Relaxed point defects in Ca3Ti2O7 (Cmc21)

Each is one defect in a periodic cell, named by the atoms that it adds and removes. Nearby atoms may have rearranged, and its site needn't be the most stable one. Unless it was free, the lattice is the bulk crystal's, which may come from another functional.

Fe in place of one Ti atom (Ca24FeO56Ti15, charge +3, atomic moments summing to 4.6 μB), loosely relaxed in r2SCAN:
96
Lattice="0 0 10.9018 9.6924 2.7029 5.4509 0 10.8114 5.4509" pbc="T T T"
O 3.741 1.131 2.891
Fe 1.882 1.348 2.93
O 0.082 1.681 2.986
O 1.637 5.21 4.092
O 2.073 2.472 4.402
O 5.869 1.658 5.549
O 3.806 4.286 5.511
Ti 1.963 9.42 5.648
O 0.001 3.661 5.714
Ti 1.891 4.082 5.69
Ca 3.615 1.324 5.806
Ca 6.055 3.993 5.792
Ca 3.635 6.652 5.836
O 0.029 9.157 5.769
O 8.049 2.927 6.815
O 1.641 5.587 6.806
O 1.675 11.063 6.904
O 2.13 2.886 7.19
O 7.548 5.605 7.233
O 2.159 8.299 7.213
Ca 9.673 6.784 8.191
O 5.845 3.691 8.276
O 3.829 6.387 8.274
O 5.861 9.218 8.31
Ti 1.938 1.343 8.383
Ti 7.665 4.037 8.387
Ti 1.949 6.778 8.408
Ti 7.787 9.472 8.395
Ca 6.053 6.854 8.541
O 0.018 7.099 8.455
Ca 3.605 9.562 8.547
Ca 3.611 4.071 8.572
O 8.038 2.511 9.528
O 8.044 7.916 9.543
O 1.651 10.699 9.486
O 1.652 5.199 9.561
O 2.134 2.508 9.928
O 7.576 5.192 9.924
O 2.176 7.925 9.927
O 7.592 10.614 9.965
Ca 9.686 3.987 10.891
Ca 9.679 9.46 10.924
O 5.869 1.664 11.026
O 5.861 7.061 10.986
O 3.831 9.833 10.96
Ti 1.885 4.046 11.099
O 3.808 4.307 11.066
Ti 7.747 6.75 11.113
O 0.032 9.133 11.132
Ti 7.758 12.159 11.131
Ti 1.969 9.437 11.165
Ca 3.618 1.359 11.319
Ca 6.063 4.009 11.307
Ca 3.634 6.659 11.285
Ca 6.059 9.409 11.269
O 8.051 2.908 12.261
O 1.633 5.591 12.279
O 8.054 8.297 12.262
O 1.646 11.004 12.264
O 2.099 2.832 12.698
O 7.539 5.607 12.666
O 2.185 8.315 12.653
O 7.574 11.021 12.677
Ca 9.67 6.78 13.638
O 5.864 3.699 13.745
O 3.822 6.412 13.742
O 5.871 9.149 13.734
O 3.822 11.842 13.721
Ca 9.688 12.186 13.668
Ti 7.754 4.059 13.843
Ti 1.937 6.725 13.84
Ti 7.768 9.452 13.846
O 9.69 4.393 13.922
O 0.021 7.145 13.92
Ca 3.617 4.054 13.981
Ca 6.057 6.801 14.017
Ca 3.647 9.508 14.034
Ca 6.051 12.154 14.038
O 8.037 2.5 14.994
O 8.047 7.907 14.999
O 1.659 10.624 15.025
O 7.538 5.213 15.39
O 2.187 7.924 15.405
O 7.56 10.605 15.4
Ca 9.69 4.026 16.361
Ca 9.674 9.449 16.368
O 5.854 7.081 16.478
O 3.832 9.84 16.512
Ti 7.744 6.752 16.579
Ti 7.764 12.164 16.574
O 9.686 6.377 16.655
Ca 6.065 9.427 16.762
O 8.041 8.312 17.728
O 7.592 11.033 18.127
Ca 9.686 12.206 19.082
Ca 6.067 12.185 19.469

Fe in place of one Ti atom (Ca54FeO126Ti35, charge -1, atomic moments summing to 4.9 μB), relaxed in r2SCAN:
216
Lattice="9.6924 8.1086 5.4509 -9.6924 8.1086 5.4509 0 0 16.3528" pbc="T T T"
O -0.037 1.742 3.01
Ca -3.631 4.095 3.145
Ca 3.639 4.053 3.163
O -1.624 5.193 4.07
O 1.633 5.202 4.078
O -2.183 2.498 4.503
O 2.152 2.515 4.54
Ca 0.032 1.326 5.414
Ca 0.006 6.723 5.445
O -5.852 7.104 5.548
O 5.863 7.091 5.546
O -3.833 4.408 5.556
O 3.839 4.4 5.576
Ti -1.927 4.047 5.679
Ti 1.933 4.026 5.668
Ti -7.755 6.769 5.687
Ti 7.773 6.75 5.677
O -0.009 3.677 5.756
Ca -3.633 6.716 5.867
Ca 3.634 6.707 5.861
O -1.637 5.621 6.8
O 1.631 5.628 6.809
O -8.058 8.291 6.778
O 8.059 8.311 6.794
O -2.178 2.916 7.228
O 2.16 2.925 7.246
O -2.164 8.318 7.222
O 2.17 8.322 7.223
Ca 0.007 4.082 8.168
Ca 0.01 9.485 8.169
O -3.834 6.42 8.289
O 3.836 6.42 8.286
O -5.806 9.145 8.303
O 5.856 9.119 8.277
O -3.822 11.832 8.275
O 3.84 11.819 8.27
Ti -1.928 6.758 8.402
Ti 1.927 6.753 8.393
Fe -7.757 9.464 8.403
Ti 7.792 9.469 8.404
Ti -1.921 12.167 8.404
Ti 1.938 12.169 8.406
O 0 1.74 8.477
O -0.002 7.145 8.472
O 0.006 12.55 8.46
Ca -3.637 4.105 8.592
Ca 3.642 4.103 8.586
Ca 6.064 6.816 8.59
Ca -6.066 6.859 8.58
Ca -3.618 9.513 8.592
Ca 3.639 9.5 8.589
O -1.629 5.196 9.526
O 1.635 5.196 9.528
O 8.06 7.892 9.528
O -1.619 10.605 9.526
O 1.635 10.603 9.523
O -8.075 7.862 9.558
O -2.164 7.901 9.95
O 2.167 7.901 9.949
O -2.166 13.299 9.948
O 2.179 13.295 9.943
O -2.167 2.49 9.951
O 2.172 2.488 9.956
Ca 0.009 1.324 10.895
Ca 0.007 6.734 10.896
Ca 0.011 12.135 10.896
O -3.827 4.391 11.009
O 3.838 4.392 11.005
O -5.855 7.079 11.019
O 5.865 7.09 11.014
O -3.824 9.807 11.014
O 3.838 9.802 11.004
Ti -1.922 4.047 11.128
Ti 1.935 4.044 11.127
Ti -7.771 6.764 11.103
Ti 7.776 6.754 11.13
Ti -1.922 9.459 11.13
Ti 1.934 9.455 11.128
O 0.003 3.666 11.194
O 0.003 9.075 11.194
O 0.001 14.468 11.185
Ca -3.629 6.709 11.306
Ca 3.635 6.71 11.306
Ca -6.057 9.403 11.273
Ca 6.062 9.405 11.311
Ca -3.63 12.122 11.325
Ca 3.637 12.119 11.321
O -1.627 5.615 12.247
O 1.636 5.614 12.246
O 8.071 8.321 12.248
O -8.057 8.314 12.262
O -1.624 11.022 12.253
O 1.634 11.018 12.251
O -2.164 2.911 12.676
O 2.17 2.913 12.678
O -2.164 8.321 12.675
O 2.174 8.317 12.671
O -2.169 13.724 12.675
O 2.187 13.717 12.673
Ca 0.007 4.075 13.628
Ca 0.01 9.486 13.621
Ca 0.017 14.914 13.613
O -3.829 6.42 13.723
O 3.838 6.416 13.724
O -5.856 9.126 13.724
O 5.865 9.114 13.732
O -3.823 11.823 13.735
O 3.837 11.807 13.732
Ti -7.757 9.466 13.844
Ti 7.772 9.463 13.849
O 0.004 1.734 13.924
Ti 1.932 6.749 13.855
Ti -1.924 6.758 13.851
O 0.002 7.147 13.913
Ti -1.917 12.171 13.858
Ti 1.94 12.17 13.857
O 0.007 12.557 13.915
Ca -3.629 4.103 14.04
Ca 3.637 4.098 14.043
Ca -6.059 6.809 14.021
Ca 6.06 6.803 14.04
Ca -3.63 9.509 14.034
Ca 3.637 9.498 14.039
O -1.629 5.198 14.969
O 1.634 5.199 14.962
O -8.055 7.901 14.978
O 8.065 7.896 14.974
O -1.62 10.601 14.976
O 1.632 10.596 14.975
O -2.173 2.489 15.399
O 2.187 2.483 15.402
O -2.163 7.896 15.4
O 2.174 7.897 15.398
O -2.162 13.299 15.406
O 2.168 13.284 15.41
Ca 0.006 6.725 16.341
Ca 0.011 12.131 16.346
Ca 0.014 1.328 16.364
O -3.829 4.404 16.442
O 3.844 4.408 16.433
O -5.854 7.097 16.447
O -3.827 9.799 16.449
O 5.864 7.097 16.456
O 3.838 9.803 16.453
O 0 3.674 16.627
Ti -1.924 4.048 16.58
Ti 1.946 4.039 16.597
Ti -7.756 6.757 16.576
Ti 7.77 6.754 16.578
O 0.004 9.069 16.647
Ti -1.923 9.455 16.58
Ti 1.935 9.455 16.58
O -0.004 14.46 16.67
Ca -3.632 6.711 16.763
Ca 3.636 6.709 16.765
Ca -6.054 9.412 16.759
Ca 6.063 9.412 16.766
Ca -3.63 12.117 16.765
Ca 3.638 12.126 16.772
O -1.63 5.617 17.696
O 1.63 5.629 17.689
O -8.059 8.317 17.697
O 8.068 8.317 17.698
O -1.627 11.02 17.699
O 1.636 11.014 17.703
O -2.181 2.916 18.117
O 2.172 2.952 18.113
O -2.17 8.32 18.127
O 2.182 8.318 18.125
O -2.177 13.721 18.132
O 2.166 13.713 18.136
Ca 0.02 4.064 19.071
Ca 0.007 9.483 19.077
Ca 0.012 14.889 19.073
O -3.827 6.415 19.178
O 3.835 6.392 19.178
O -5.855 9.108 19.153
O 5.864 9.111 19.173
O -3.831 11.811 19.18
O 3.84 11.819 19.185
Ti 1.938 6.747 19.301
Ti -1.92 6.753 19.304
Ti -7.751 9.457 19.314
Ti 7.77 9.458 19.309
Ti -1.928 12.164 19.304
Ti 1.932 12.175 19.298
O 0.003 7.144 19.366
O -0.002 12.543 19.374
Ca -6.054 6.797 19.498
Ca 6.057 6.794 19.493
Ca -3.637 9.498 19.501
Ca 3.637 9.508 19.493
O -8.056 7.889 20.411
O 8.065 7.894 20.422
O -1.63 10.597 20.426
O 1.634 10.601 20.428
O 2.176 7.899 20.845
O -2.167 7.895 20.85
O -2.169 13.299 20.853
O 2.169 13.301 20.853
Ca 0.006 12.133 21.799
O -3.83 9.798 21.906
O 3.837 9.802 21.903
Ti -1.926 9.455 22.029
Ti 1.932 9.457 22.026
O 0.002 9.07 22.091
O 0.004 14.477 22.091
Ca 6.06 9.407 22.231
Ca -3.632 12.114 22.216
Ca 3.639 12.118 22.211
Ca -6.06 9.423 22.286
O 1.635 11.019 23.149
O -1.628 11.018 23.152
O -2.162 13.727 23.575
O 2.177 13.727 23.573
Ca 0.007 14.891 24.522
